Relaxed point defects in Zn3WN4 (Pmn21)

Each is one defect in a periodic cell, named by the atoms that it adds and removes. Nearby atoms may have rearranged, and its site needn't be the most stable one. Unless it was free, the lattice is the bulk crystal's, which may come from another functional.

Ti in place of one W atom (N32TiW7Zn24, charge +3, atomic moments summing to 0.7 μB), loosely relaxed in r2SCAN:
64
Lattice="6.5143 5.6347 -5.308 6.5143 -5.6347 -5.308 -6.5143 5.6347 -5.308" pbc="T T T"
Zn 3.281 4.714 -13.281
W 6.513 4.66 -13.27
N 4.957 3.798 -12.62
N 8.07 3.798 -12.621
N 3.279 6.55 -12.484
Zn 1.867 3.61 -10.793
Zn 1.611 9.457 -10.665
W 3.259 0.933 -10.629
W 9.769 0.934 -10.629
Zn 4.874 3.78 -10.598
Zn 8.154 3.78 -10.599
W 3.233 6.542 -10.633
Zn 6.514 1.077 -10.141
N 1.717 7.519 -10.08
N 1.706 1.823 -10.029
N 4.764 1.856 -9.981
N 8.264 1.856 -9.981
N 3.168 4.78 -9.974
N 6.514 4.656 -9.845
N 0 10.309 -9.819
N 0 5.583 -8.805
W 6.513 -1.009 -8.099
Zn -1.88 7.696 -8.103
Zn 1.88 7.697 -8.104
Zn 3.232 -0.92 -7.973
Zn -1.588 1.865 -7.987
Zn 1.587 1.865 -7.986
W 6.514 4.65 -7.98
Zn 4.798 1.892 -7.933
Zn 8.23 1.892 -7.933
Zn -3.174 4.617 -7.939
Zn 3.175 4.617 -7.94
N -0.004 6.414 -7.947
N 6.514 0.741 -7.451
N 4.997 -1.871 -7.425
N 8.03 -1.871 -7.426
N -0.001 0.775 -7.357
N 4.963 3.786 -7.366
N 8.065 3.786 -7.366
N 3.235 0.915 -7.176
N -1.573 3.665 -7.24
N 1.574 3.666 -7.24
N -3.204 6.56 -7.19
N 3.203 6.56 -7.19
Ti 0 4.534 -6.901
Zn 4.646 -2.025 -5.484
Zn 6.513 1.228 -5.498
Zn 4.903 3.822 -5.357
Zn 6.515 -4.715 -5.317
Zn -0.001 0.914 -5.339
W 3.279 0.907 -5.324
Zn -1.837 3.611 -5.234
Zn 1.836 3.611 -5.233
N 4.796 1.884 -4.772
N 4.808 -3.812 -4.722
N 3.345 -0.855 -4.666
N -1.734 1.731 -4.66
N 1.732 1.732 -4.66
N 0 4.664 -4.736
N -3.285 4.823 -4.669
N 3.285 4.823 -4.669
Zn -1.604 1.771 -2.655
Zn 1.604 1.77 -2.654
N 0 0.775 -2.025

Ti in place of one W atom (N80TiW19Zn60, charge -2), relaxed in r2SCAN:
160
Lattice="-13.0286 0 0 -6.5143 -5.6347 10.6161 -6.5143 11.2695 5.308" pbc="T T T"
Ti -13.028 4.675 2.64
W -13.029 -0.963 2.652
W -6.515 -0.96 2.659
Zn -9.776 -0.946 2.654
Zn -3.259 -0.947 2.654
Zn -14.638 1.926 2.661
Zn -11.421 1.927 2.664
Zn -8.141 1.876 2.66
Zn -4.881 1.876 2.659
Zn -9.822 4.669 2.663
W -6.513 4.68 2.652
Zn -3.204 4.668 2.663
N -13.029 0.792 3.268
N -6.513 0.809 3.277
N -14.607 3.772 3.272
N -11.448 3.774 3.274
N -8.05 3.796 3.268
N -4.976 3.795 3.269
N -13.028 6.48 3.28
N -6.513 6.451 3.275
N -9.772 0.945 3.45
N -3.255 0.944 3.45
N -16.299 6.607 3.456
N -9.756 6.607 3.456
Zn -14.648 3.773 5.228
Zn -11.412 3.774 5.23
Zn -13.032 6.559 5.235
Zn -14.671 -1.866 5.304
Zn -11.388 -1.866 5.308
Zn -8.15 -1.867 5.315
Zn -4.88 -1.867 5.318
Zn -6.516 0.944 5.318
W -16.284 0.957 5.311
Zn -13.028 0.957 5.297
W -9.773 0.958 5.311
Zn -8.166 3.769 5.295
Zn -4.865 3.766 5.298
W -16.289 6.593 5.313
W -9.771 6.593 5.313
Zn -6.519 6.579 5.305
Zn -17.904 9.392 5.308
Zn -14.66 9.38 5.299
Zn -11.395 9.378 5.298
Zn -8.152 9.393 5.309
N -16.285 -0.813 5.936
N -9.772 -0.813 5.936
N -14.742 1.84 5.926
N -11.315 1.841 5.926
N -8.228 1.848 5.926
N -4.801 1.846 5.925
N -16.284 4.825 5.933
N -9.774 4.825 5.935
N -17.84 7.476 5.932
N -14.745 7.473 5.937
N -11.316 7.471 5.936
N -8.222 7.478 5.933
N -16.279 10.446 5.926
N -9.778 10.447 5.926
N -13.03 -0.96 6.098
N -6.515 -0.962 6.113
N -13.031 4.67 6.124
N -6.516 4.669 6.099
N -19.543 10.303 6.095
N -13.028 10.302 6.103
Zn -14.65 1.879 7.948
Zn -11.406 1.879 7.948
Zn -17.922 -3.759 7.97
Zn -14.652 -3.767 7.963
Zn -11.41 -3.766 7.963
Zn -8.141 -3.759 7.97
W -13.028 -0.957 7.962
W -6.513 -0.959 7.983
Zn -16.286 -0.941 7.976
Zn -9.764 -0.94 7.976
Zn -17.926 1.867 7.962
Zn -8.131 1.868 7.963
W -19.544 4.675 7.962
Zn -16.278 4.688 7.953
W -13.029 4.678 7.97
Zn -9.776 4.687 7.954
Zn -17.928 7.504 7.956
Zn -14.645 7.502 7.954
Zn -11.419 7.503 7.953
Zn -8.138 7.503 7.958
N -17.99 -1.846 8.579
N -14.568 -1.846 8.579
N -11.486 -1.845 8.577
N -8.064 -1.847 8.581
N -13.028 0.812 8.58
N -6.514 0.817 8.58
N -17.997 3.796 8.577
N -14.576 3.792 8.587
N -11.481 3.792 8.585
N -8.06 3.795 8.58
N -19.546 6.444 8.586
N -13.031 6.45 8.593
N -21.091 9.422 8.582
N -17.998 9.42 8.584
N -14.573 9.425 8.586
N -11.487 9.424 8.588
N -16.281 0.968 8.746
N -9.776 0.968 8.746
N -16.288 6.597 8.758
N -9.776 6.596 8.758
Zn -19.542 -4.69 10.625
W -16.282 -4.686 10.617
Zn -13.027 -4.693 10.623
W -9.775 -4.685 10.616
Zn -14.668 -1.873 10.619
Zn -11.387 -1.871 10.615
Zn -13.025 0.941 10.62
W -16.279 0.962 10.615
W -9.776 0.963 10.616
Zn -21.183 3.757 10.615
Zn -17.911 3.756 10.612
Zn -14.669 3.76 10.613
Zn -11.396 3.762 10.611
Zn -19.543 6.578 10.62
W -16.287 6.595 10.62
Zn -13.029 6.581 10.621
W -9.773 6.595 10.621
Zn -17.945 -1.856 10.659
Zn -8.111 -1.853 10.662
Zn -19.543 0.877 10.669
N -17.82 -3.818 11.228
N -14.739 -3.795 11.24
N -11.316 -3.794 11.239
N -8.235 -3.818 11.226
N -16.265 -0.802 11.225
N -9.79 -0.801 11.226
N -14.73 1.848 11.234
N -21.271 1.852 11.227
N -17.813 1.852 11.226
N -11.324 1.85 11.235
N -16.288 4.826 11.235
N -9.776 4.826 11.236
N -21.255 7.48 11.236
N -17.832 7.48 11.237
N -14.743 7.477 11.239
N -11.316 7.477 11.24
N -19.541 -0.971 11.349
N -13.028 -0.966 11.401
N -19.546 4.676 11.402
N -13.032 4.677 11.41
Zn -21.113 1.827 13.279
Zn -17.969 1.823 13.278
Zn -14.65 1.869 13.265
Zn -11.403 1.868 13.266
Zn -22.8 4.681 13.271
W -19.545 4.674 13.27
Zn -16.295 4.681 13.269
W -13.031 4.679 13.274
N -21.089 3.797 13.883
N -18.002 3.794 13.882
N -14.575 3.796 13.889
N -11.488 3.794 13.889
N -19.544 6.446 13.893
N -13.03 6.446 13.892
N -22.801 6.59 14.057
N -16.289 6.589 14.057

Ti in place of one W atom (N80TiW19Zn60), loosely relaxed in r2SCAN:
160
Lattice="-13.0286 0 0 -6.5143 -5.6347 10.6161 -6.5143 11.2695 5.308" pbc="T T T"
Ti -13.022 4.903 2.483
Zn -9.504 4.89 2.535
Zn -3.524 4.89 2.536
W -13.028 -1.058 2.64
W -6.513 -0.951 2.661
Zn -9.782 -0.942 2.664
Zn -3.249 -0.942 2.665
Zn -14.557 1.838 2.659
Zn -11.498 1.836 2.66
Zn -8.157 1.847 2.653
Zn -4.871 1.85 2.654
W -6.514 4.663 2.668
N -13.029 0.654 3.301
N -6.513 0.824 3.276
N -8.068 3.78 3.284
N -4.959 3.781 3.285
N -6.513 6.439 3.26
N -13.027 6.599 3.282
N -9.817 0.986 3.439
N -3.21 0.988 3.438
N -16.254 6.615 3.424
N -9.801 6.614 3.423
N -13.801 3.475 3.505
N -12.254 3.471 3.508
Zn -14.669 -1.878 5.297
Zn -11.386 -1.879 5.302
Zn -8.152 -1.868 5.311
Zn -4.876 -1.869 5.314
Zn -13.03 0.93 5.31
Zn -6.516 0.941 5.316
W -16.266 0.962 5.307
W -9.791 0.961 5.308
Zn -14.573 3.762 5.325
Zn -11.485 3.76 5.329
Zn -8.176 3.756 5.323
Zn -4.859 3.756 5.324
W -16.259 6.575 5.303
Zn -13.025 6.591 5.25
W -9.796 6.574 5.302
Zn -6.516 6.569 5.304
Zn -17.894 9.384 5.312
Zn -14.661 9.4 5.307
Zn -11.389 9.401 5.306
Zn -8.161 9.383 5.315
N -16.28 -0.809 5.92
N -9.775 -0.81 5.922
N -8.238 1.839 5.913
N -4.792 1.839 5.912
N -16.237 4.795 5.896
N -9.822 4.795 5.897
N -17.815 7.442 5.908
N -8.242 7.441 5.91
N -14.751 7.481 5.94
N -11.303 7.482 5.939
N -16.284 10.457 5.934
N -9.769 10.459 5.935
N -14.736 1.826 5.96
N -11.322 1.823 5.961
N -13.029 -0.982 6.107
N -6.514 -0.964 6.099
N -6.517 4.663 6.076
N -19.542 10.273 6.077
N -13.026 10.309 6.105
N -13.029 4.75 6.188
Zn -17.918 1.878 7.939
Zn -8.139 1.877 7.941
W -19.543 4.67 7.945
Zn -16.265 4.68 7.949
Zn -17.905 7.469 7.95
Zn -17.925 -3.754 7.964
Zn -14.658 -3.762 7.956
Zn -11.403 -3.762 7.958
Zn -8.135 -3.753 7.965
W -13.028 -0.963 7.964
Zn -16.288 -0.948 7.953
Zn -9.766 -0.949 7.957
W -6.513 -0.95 7.964
Zn -14.636 1.876 7.977
Zn -11.422 1.874 7.977
W -13.029 4.7 8.022
Zn -9.793 4.676 7.951
Zn -14.641 7.515 7.972
Zn -11.416 7.513 7.97
Zn -8.152 7.469 7.952
N -6.514 0.838 8.529
N -17.991 -1.839 8.562
N -14.575 -1.842 8.581
N -11.481 -1.842 8.581
N -8.064 -1.838 8.564
N -13.029 0.802 8.596
N -17.992 3.799 8.558
N -14.578 3.788 8.603
N -11.48 3.786 8.603
N -8.064 3.799 8.56
N -19.542 6.433 8.568
N -13.028 6.473 8.626
N -21.109 9.37 8.576
N -17.976 9.369 8.579
N -14.573 9.44 8.585
N -11.483 9.438 8.586
N -16.286 0.964 8.747
N -9.771 0.965 8.749
N -16.274 6.578 8.752
N -9.783 6.576 8.751
Zn -19.54 -4.713 10.63
W -16.293 -4.675 10.632
Zn -13.025 -4.688 10.623
W -9.761 -4.674 10.632
Zn -17.96 -1.879 10.616
Zn -14.672 -1.891 10.592
Zn -11.385 -1.887 10.594
Zn -8.095 -1.88 10.621
Zn -13.024 0.941 10.621
Zn -19.543 0.962 10.57
W -16.289 0.969 10.603
W -9.764 0.971 10.604
Zn -21.177 3.792 10.595
Zn -17.903 3.792 10.592
Zn -14.67 3.763 10.622
Zn -11.387 3.765 10.623
Zn -19.539 6.588 10.609
W -16.28 6.592 10.617
Zn -13.027 6.585 10.644
W -9.774 6.592 10.616
N -14.743 -3.793 11.244
N -11.31 -3.79 11.245
N -19.542 -0.899 11.24
N -16.302 -0.823 11.225
N -9.753 -0.821 11.226
N -14.739 1.834 11.236
N -11.313 1.836 11.239
N -21.273 1.879 11.202
N -17.81 1.878 11.2
N -16.279 4.828 11.245
N -9.775 4.827 11.245
N -21.257 7.472 11.232
N -17.825 7.472 11.234
N -14.743 7.479 11.241
N -11.311 7.478 11.241
N -17.837 -3.8 11.257
N -8.216 -3.801 11.257
N -13.03 -0.972 11.429
N -19.54 4.688 11.401
N -13.029 4.668 11.423
Zn -21.122 1.931 13.245
Zn -17.962 1.933 13.242
Zn -14.644 1.909 13.262
Zn -11.409 1.911 13.265
Zn -22.801 4.716 13.278
W -19.541 4.708 13.269
Zn -16.28 4.716 13.278
W -13.028 4.684 13.284
N -21.09 3.845 13.894
N -17.991 3.846 13.894
N -14.575 3.799 13.898
N -11.479 3.801 13.897
N -19.543 6.474 13.894
N -13.029 6.45 13.897
N -22.808 6.611 14.078
N -16.278 6.612 14.078

Ti in place of one W atom (N80TiW19Zn60, charge -1, atomic moments summing to 0.8 μB), loosely relaxed in r2SCAN:
160
Lattice="-13.0286 0 0 -6.5143 -5.6347 10.6161 -6.5143 11.2695 5.308" pbc="T T T"
W -13.029 -0.973 2.658
W -6.515 -0.958 2.663
Zn -3.26 -0.95 2.659
Zn -9.776 -0.949 2.66
Zn -14.64 1.909 2.671
Zn -11.417 1.912 2.673
Zn -8.14 1.873 2.664
Zn -4.881 1.873 2.661
Ti -13.032 4.677 2.664
Zn -9.812 4.674 2.667
W -6.513 4.682 2.65
Zn -3.216 4.672 2.668
N -13.027 0.788 3.271
N -6.511 0.812 3.279
N -14.61 3.774 3.269
N -11.448 3.779 3.269
N -8.049 3.8 3.267
N -4.978 3.799 3.269
N -13.027 6.495 3.295
N -6.512 6.458 3.273
N -9.772 6.613 3.45
N -9.769 0.945 3.457
N -3.257 0.942 3.457
N -16.283 6.611 3.453
Zn -14.649 3.755 5.247
Zn -11.413 3.758 5.25
Zn -14.669 -1.872 5.308
Zn -11.388 -1.872 5.313
Zn -8.149 -1.873 5.315
Zn -4.88 -1.873 5.318
W -16.288 0.948 5.316
Zn -13.029 0.942 5.303
Zn -6.516 0.939 5.318
W -9.769 0.95 5.316
Zn -8.162 3.766 5.297
Zn -4.868 3.764 5.301
W -16.287 6.595 5.314
Zn -13.031 6.57 5.266
W -9.773 6.595 5.312
Zn -6.519 6.576 5.306
Zn -17.905 9.392 5.312
Zn -14.659 9.388 5.309
Zn -11.396 9.388 5.306
Zn -8.15 9.393 5.312
N -16.285 -0.821 5.939
N -9.769 -0.819 5.939
N -14.742 1.831 5.929
N -11.315 1.833 5.928
N -8.227 1.847 5.927
N -4.803 1.844 5.926
N -16.278 4.822 5.924
N -9.78 4.822 5.923
N -17.838 7.471 5.932
N -14.746 7.476 5.942
N -11.314 7.475 5.939
N -8.225 7.472 5.934
N -16.28 10.445 5.932
N -9.775 10.445 5.931
N -13.029 -0.967 6.105
N -6.516 -0.965 6.114
N -13.032 4.668 6.118
N -6.516 4.669 6.098
N -19.542 10.299 6.101
N -13.027 10.306 6.108
Zn -17.923 -3.762 7.966
Zn -14.654 -3.766 7.963
Zn -11.407 -3.764 7.965
Zn -8.139 -3.763 7.966
W -13.027 -0.959 7.967
W -6.513 -0.96 7.98
Zn -16.285 -0.942 7.975
Zn -9.762 -0.942 7.976
Zn -17.924 1.869 7.96
Zn -14.65 1.875 7.954
Zn -11.405 1.875 7.954
Zn -8.131 1.87 7.961
W -19.544 4.677 7.96
Zn -16.277 4.688 7.952
W -13.03 4.676 7.971
Zn -9.778 4.687 7.952
Zn -17.926 7.502 7.96
Zn -14.648 7.503 7.964
Zn -11.416 7.503 7.96
Zn -8.141 7.502 7.962
N -8.06 -1.85 8.584
N -17.991 -1.848 8.581
N -14.57 -1.845 8.585
N -11.481 -1.843 8.582
N -13.027 0.811 8.58
N -6.513 0.817 8.576
N -17.997 3.796 8.576
N -14.576 3.789 8.586
N -11.482 3.79 8.584
N -8.061 3.796 8.578
N -19.546 6.445 8.584
N -13.031 6.449 8.59
N -21.093 9.418 8.586
N -17.996 9.417 8.59
N -14.573 9.426 8.588
N -11.488 9.423 8.59
N -16.283 0.967 8.753
N -9.771 0.967 8.754
N -16.288 6.593 8.76
N -9.776 6.592 8.76
Zn -19.539 -4.698 10.629
W -16.278 -4.688 10.621
Zn -13.026 -4.69 10.627
W -9.777 -4.688 10.619
Zn -17.946 -1.874 10.649
Zn -14.671 -1.873 10.619
Zn -11.382 -1.87 10.616
Zn -13.023 0.942 10.616
W -16.28 0.961 10.618
W -9.772 0.961 10.619
Zn -21.181 3.759 10.612
Zn -17.911 3.759 10.609
Zn -14.667 3.761 10.612
Zn -11.395 3.763 10.611
Zn -19.543 6.576 10.62
W -16.287 6.59 10.621
Zn -13.029 6.573 10.62
W -9.773 6.59 10.621
Zn -8.105 -1.876 10.652
Zn -19.542 0.892 10.651
N -17.819 -3.819 11.238
N -14.739 -3.792 11.245
N -11.313 -3.79 11.243
N -8.234 -3.822 11.236
N -16.289 -0.81 11.231
N -9.764 -0.809 11.231
N -21.262 1.849 11.231
N -17.819 1.849 11.227
N -14.731 1.844 11.235
N -11.32 1.846 11.236
N -16.288 4.821 11.238
N -9.774 4.821 11.239
N -21.255 7.475 11.237
N -17.831 7.475 11.239
N -14.741 7.472 11.238
N -11.317 7.472 11.239
N -19.54 -0.962 11.361
N -13.027 -0.966 11.398
N -19.545 4.674 11.408
N -13.031 4.671 11.415
Zn -21.126 1.856 13.276
Zn -17.959 1.854 13.271
Zn -14.654 1.872 13.266
Zn -11.398 1.871 13.267
Zn -22.802 4.687 13.274
W -19.544 4.684 13.273
Zn -16.289 4.686 13.273
W -13.03 4.676 13.278
N -21.087 3.804 13.892
N -18.002 3.802 13.889
N -14.575 3.793 13.894
N -11.485 3.792 13.894
N -13.03 6.444 13.896
N -19.544 6.453 13.898
N -22.802 6.592 14.064
N -16.287 6.592 14.062

Ge in place of one N atom (GeN31W8Zn24, charge -1), loosely relaxed in r2SCAN:
64
Lattice="6.5143 5.6347 -5.308 6.5143 -5.6347 -5.308 -6.5143 5.6347 -5.308" pbc="T T T"
W 6.486 4.608 -13.299
Zn 3.254 4.721 -13.194
N 4.939 3.755 -12.666
N 8.048 3.755 -12.675
N 3.254 6.652 -12.514
Zn 8.146 3.756 -10.656
W 3.285 6.632 -10.657
W 3.256 0.925 -10.641
Zn 6.502 0.949 -10.637
W 9.783 0.974 -10.594
Zn 4.905 3.731 -10.647
Zn 1.635 9.394 -10.629
Zn 1.63 3.772 -10.503
N 1.686 1.779 -10.091
N 3.322 4.859 -10.093
N 4.771 1.844 -9.99
N 8.22 1.848 -10.006
N -0.044 4.734 -9.953
N 1.731 7.477 -10
N 6.52 4.659 -9.857
N -0.015 10.286 -9.86
N 6.449 -0.896 -9.742
Zn 1.565 1.572 -8.09
W -0.194 4.807 -8.074
Zn 3.495 4.845 -8.078
Zn 3.253 -1.018 -7.987
Zn -1.585 1.913 -7.961
Zn 4.824 1.865 -7.964
Zn 8.117 1.889 -7.985
W 6.553 4.684 -7.988
Zn 1.632 7.441 -7.962
Zn -1.66 7.508 -8.015
W 6.498 -0.916 -7.895
N -1.629 3.802 -7.35
N 4.963 -1.84 -7.334
N 8.058 -1.822 -7.301
N -0.082 0.704 -7.329
N 6.496 0.867 -7.335
Ge 1.674 3.708 -7.296
N 5.063 3.774 -7.35
N 8.075 3.798 -7.348
N -0.048 6.537 -7.339
N 3.24 0.856 -7.176
N -3.252 6.585 -7.193
N 3.329 6.657 -7.153
Zn -1.6 3.792 -5.352
Zn 6.463 -4.718 -5.334
Zn 4.859 -1.871 -5.32
Zn 0.017 0.949 -5.315
W 3.232 0.934 -5.312
Zn 6.51 1.004 -5.321
Zn 4.826 3.779 -5.34
Zn 1.613 3.78 -4.998
N 4.809 -3.772 -4.671
N 3.237 -0.829 -4.693
N -1.684 1.877 -4.715
N 4.765 1.859 -4.729
N -3.257 4.801 -4.7
N 1.709 1.784 -4.61
N 3.298 4.872 -4.607
Zn 3.229 -0.938 -2.678
Zn -1.578 1.907 -2.69
Zn 1.615 1.885 -2.584
N -0.007 0.814 -2.043

Ge in place of one N atom (GeN31W8Zn24, charge +1), loosely relaxed in r2SCAN:
64
Lattice="6.5143 5.6347 -5.308 6.5143 -5.6347 -5.308 -6.5143 5.6347 -5.308" pbc="T T T"
W 6.511 4.293 -13.415
N 4.904 3.732 -12.655
N 8.118 3.734 -12.655
N 3.354 6.611 -12.507
Zn 1.635 3.822 -10.652
Zn -0.004 0.899 -10.561
W 3.265 0.944 -10.64
Zn 6.51 0.941 -10.621
W 9.756 0.942 -10.637
Zn 4.89 3.733 -10.633
Zn 8.13 3.73 -10.631
W 3.3 6.582 -10.613
Zn 1.687 9.355 -10.647
N 1.716 1.875 -10.087
N 4.795 1.817 -10.002
N 8.226 1.815 -9.999
N 3.289 4.814 -10.007
N 1.727 7.422 -10.034
N -0.003 10.206 -9.954
N -0.004 4.691 -9.827
N 6.51 4.544 -9.736
Zn 1.837 2.132 -8.154
Zn -1.857 2.131 -8.147
Zn 3.253 -0.938 -7.994
W 6.51 -0.941 -7.98
Zn 9.771 -0.938 -7.994
Zn 4.877 1.844 -7.975
Zn 8.137 1.844 -7.972
W -0.004 4.721 -7.968
Zn 3.301 4.716 -7.978
Zn -1.659 7.436 -8.021
Zn 1.651 7.434 -8.018
W 6.51 4.618 -7.892
N 8.055 -1.804 -7.351
N 6.508 0.827 -7.357
N -0.005 6.479 -7.351
N 4.968 -1.807 -7.349
N 4.94 3.742 -7.34
N 8.081 3.743 -7.34
N -1.561 3.877 -7.321
N 1.556 3.882 -7.324
Ge 0.001 0.878 -7.171
N 3.147 0.978 -7.2
N -3.252 6.577 -7.188
N 3.246 6.578 -7.185
Zn 4.873 -1.817 -5.342
W 3.204 0.946 -5.306
Zn 6.511 0.943 -5.334
Zn 4.824 3.719 -5.34
Zn -1.638 3.759 -5.299
Zn 1.63 3.759 -5.3
N 4.792 -3.763 -4.771
Zn -0.007 0.904 -4.848
N 3.218 -0.823 -4.7
N 4.779 1.785 -4.729
N -3.267 4.823 -4.698
N 3.261 4.82 -4.698
N -1.768 1.877 -4.575
N 1.758 1.877 -4.576
N -0.004 4.674 -4.536
Zn 3.207 -0.918 -2.671
Zn -1.624 1.892 -2.548
Zn 1.617 1.894 -2.549
N -0.003 0.787 -2.018

Ge in place of one N atom (GeN31W8Zn24, charge +3), loosely relaxed in r2SCAN:
64
Lattice="6.5143 5.6347 -5.308 6.5143 -5.6347 -5.308 -6.5143 5.6347 -5.308" pbc="T T T"
Zn 3.293 4.695 -13.261
W 6.515 4.658 -13.266
N 4.964 3.778 -12.637
N 8.066 3.779 -12.638
N 3.257 6.566 -12.476
Zn 1.797 3.63 -10.808
W 3.253 0.953 -10.639
W 9.777 0.954 -10.639
Zn 4.849 3.82 -10.618
Zn 8.181 3.821 -10.618
W 3.222 6.572 -10.621
Zn 1.621 9.481 -10.649
Zn 6.515 1.184 -10.337
N 1.748 7.573 -10.057
N 1.701 1.836 -10.029
N 4.756 1.896 -10.013
N 8.274 1.897 -10.013
N 3.112 4.798 -9.956
N 6.515 4.661 -9.849
N 0.001 10.323 -9.82
Ge 0 5.149 -9.302
W 6.515 -0.949 -8.129
Zn 3.223 -0.94 -7.953
Zn -1.612 1.79 -8.008
Zn 1.614 1.79 -8.006
Zn 4.806 1.903 -7.981
Zn 8.224 1.903 -7.981
W 6.515 4.665 -7.982
Zn -1.638 7.535 -8.002
Zn 1.639 7.535 -8.002
Zn -3.226 4.648 -7.936
Zn 3.229 4.648 -7.936
N 0.001 6.315 -7.738
N 5.01 -1.837 -7.46
N 8.02 -1.836 -7.461
N 6.515 0.793 -7.507
N 4.969 3.79 -7.358
N 8.061 3.79 -7.358
N 0.001 0.783 -7.347
N 3.258 0.931 -7.167
N -1.591 3.621 -7.221
N 1.595 3.622 -7.221
N -3.224 6.568 -7.191
N 3.225 6.568 -7.19
W 0.002 4.487 -6.945
Zn 6.514 1.316 -5.573
Zn 4.72 -2.005 -5.5
Zn 6.516 -4.709 -5.323
Zn 0.001 0.915 -5.333
W 3.292 0.938 -5.312
Zn 4.895 3.848 -5.341
Zn -1.859 3.618 -5.139
Zn 1.861 3.618 -5.138
N 0.001 4.766 -4.804
N 4.816 -3.799 -4.722
N -1.719 1.739 -4.663
N 1.719 1.74 -4.662
N 4.766 1.939 -4.749
N -3.274 4.851 -4.659
N 3.276 4.852 -4.659
N 3.403 -0.836 -4.648
Zn -1.614 1.793 -2.653
Zn 1.615 1.793 -2.652
N 0 0.787 -2.032

Ge in place of one N atom (GeN31W8Zn24, atomic moments summing to 0.7 μB), loosely relaxed in r2SCAN:
64
Lattice="6.5143 5.6347 -5.308 6.5143 -5.6347 -5.308 -6.5143 5.6347 -5.308" pbc="T T T"
W 6.511 4.371 -13.393
N 4.911 3.703 -12.665
N 8.112 3.703 -12.665
N 3.258 6.615 -12.489
Zn 4.898 3.749 -10.65
Zn 1.638 3.811 -10.653
W 3.27 0.945 -10.64
Zn 6.51 0.935 -10.633
W 9.749 0.943 -10.639
Zn 8.125 3.746 -10.649
W 3.274 6.582 -10.611
Zn 1.675 9.356 -10.628
Zn -0.005 0.912 -10.516
N 1.736 1.88 -10.078
N 4.806 1.826 -10.012
N 8.214 1.824 -10.009
N 3.284 4.809 -10.009
N 1.709 7.425 -10.016
N -0.003 10.222 -9.948
N -0.004 4.681 -9.839
N 6.512 4.57 -9.739
Zn -1.864 2.07 -8.109
Zn 1.855 2.07 -8.11
Zn 3.232 -0.932 -7.974
W 6.51 -0.947 -7.986
Zn 9.789 -0.935 -7.976
Zn 4.904 1.86 -7.986
Zn 8.117 1.858 -7.983
W -0.005 4.696 -7.977
Zn 3.296 4.707 -7.983
Zn -1.645 7.44 -8.001
Zn 1.638 7.438 -8
W 6.511 4.638 -7.892
N 4.967 -1.811 -7.354
N 8.053 -1.811 -7.356
N 6.509 0.816 -7.361
N -0.004 6.448 -7.355
N 4.948 3.756 -7.332
N 8.073 3.755 -7.332
N -1.575 3.874 -7.338
N 1.566 3.874 -7.34
Ge -0.004 0.915 -7.22
N 3.25 0.983 -7.181
N -3.255 6.569 -7.188
N 3.247 6.567 -7.187
Zn 4.868 -1.826 -5.344
W 3.231 0.948 -5.304
Zn 6.511 0.939 -5.337
Zn 4.834 3.721 -5.321
Zn -1.644 3.754 -5.314
Zn 1.636 3.753 -5.316
Zn -0.006 0.923 -4.909
N 4.768 -3.756 -4.768
N 3.223 -0.825 -4.701
N 4.797 1.79 -4.708
N -3.267 4.825 -4.69
N 3.26 4.823 -4.691
N -1.778 1.877 -4.588
N 1.767 1.877 -4.589
N -0.004 4.667 -4.543
Zn 3.21 -0.926 -2.674
Zn -1.627 1.888 -2.56
Zn 1.618 1.888 -2.562
N -0.004 0.799 -2

Ge in place of one N atom (GeN31W8Zn24, charge +2, atomic moments summing to 0.7 μB), loosely relaxed in r2SCAN:
64
Lattice="6.5143 5.6347 -5.308 6.5143 -5.6347 -5.308 -6.5143 5.6347 -5.308" pbc="T T T"
W 6.506 4.138 -13.474
N 4.887 3.758 -12.635
N 8.126 3.762 -12.635
N 3.326 6.584 -12.508
Zn 1.618 3.802 -10.651
Zn 1.689 9.365 -10.667
W 3.256 0.939 -10.634
Zn 6.505 0.936 -10.614
W 9.753 0.938 -10.632
Zn 4.861 3.728 -10.618
Zn 8.147 3.729 -10.617
W 3.275 6.574 -10.619
N 1.694 1.853 -10.061
N 4.784 1.814 -9.997
N 8.226 1.814 -9.994
N 3.261 4.815 -10.001
N 1.719 7.437 -10.033
N -0.006 10.25 -9.95
N 6.504 4.587 -9.792
N -0.011 4.685 -9.824
Zn -1.915 2.126 -8.132
Zn 1.898 2.126 -8.137
W 6.504 -0.951 -7.98
Zn 9.75 -0.95 -7.998
Zn 3.263 -0.947 -7.999
Zn 4.897 1.841 -7.972
Zn 8.115 1.84 -7.968
W -0.008 4.704 -7.969
Zn 3.293 4.721 -7.974
Zn -1.666 7.418 -8.014
Zn 1.648 7.419 -8.009
W 6.506 4.628 -7.933
N 8.046 -1.82 -7.351
N 4.947 3.751 -7.354
N 8.066 3.752 -7.356
N 4.964 -1.82 -7.349
N 6.505 0.814 -7.347
N -1.567 3.856 -7.328
N 1.552 3.856 -7.33
N -0.009 6.463 -7.346
Ge -0.005 0.767 -7.249
N 3.172 0.951 -7.201
N -3.263 6.588 -7.187
N 3.244 6.585 -7.183
Zn 4.813 3.734 -5.357
Zn 6.504 -4.7 -5.321
Zn 4.873 -1.834 -5.341
W 3.222 0.94 -5.312
Zn 6.507 0.938 -5.33
Zn -1.639 3.763 -5.308
Zn 1.619 3.762 -5.307
Zn -0.009 0.95 -4.815
N 4.8 -3.782 -4.749
N 3.233 -0.818 -4.693
N 4.78 1.803 -4.729
N -3.267 4.818 -4.705
N 3.249 4.816 -4.704
N -1.76 1.865 -4.622
N 1.742 1.865 -4.622
N -0.01 4.669 -4.535
Zn 3.207 -0.913 -2.665
Zn -1.648 1.901 -2.58
Zn 1.622 1.899 -2.579
N -0.012 0.791 -2.065
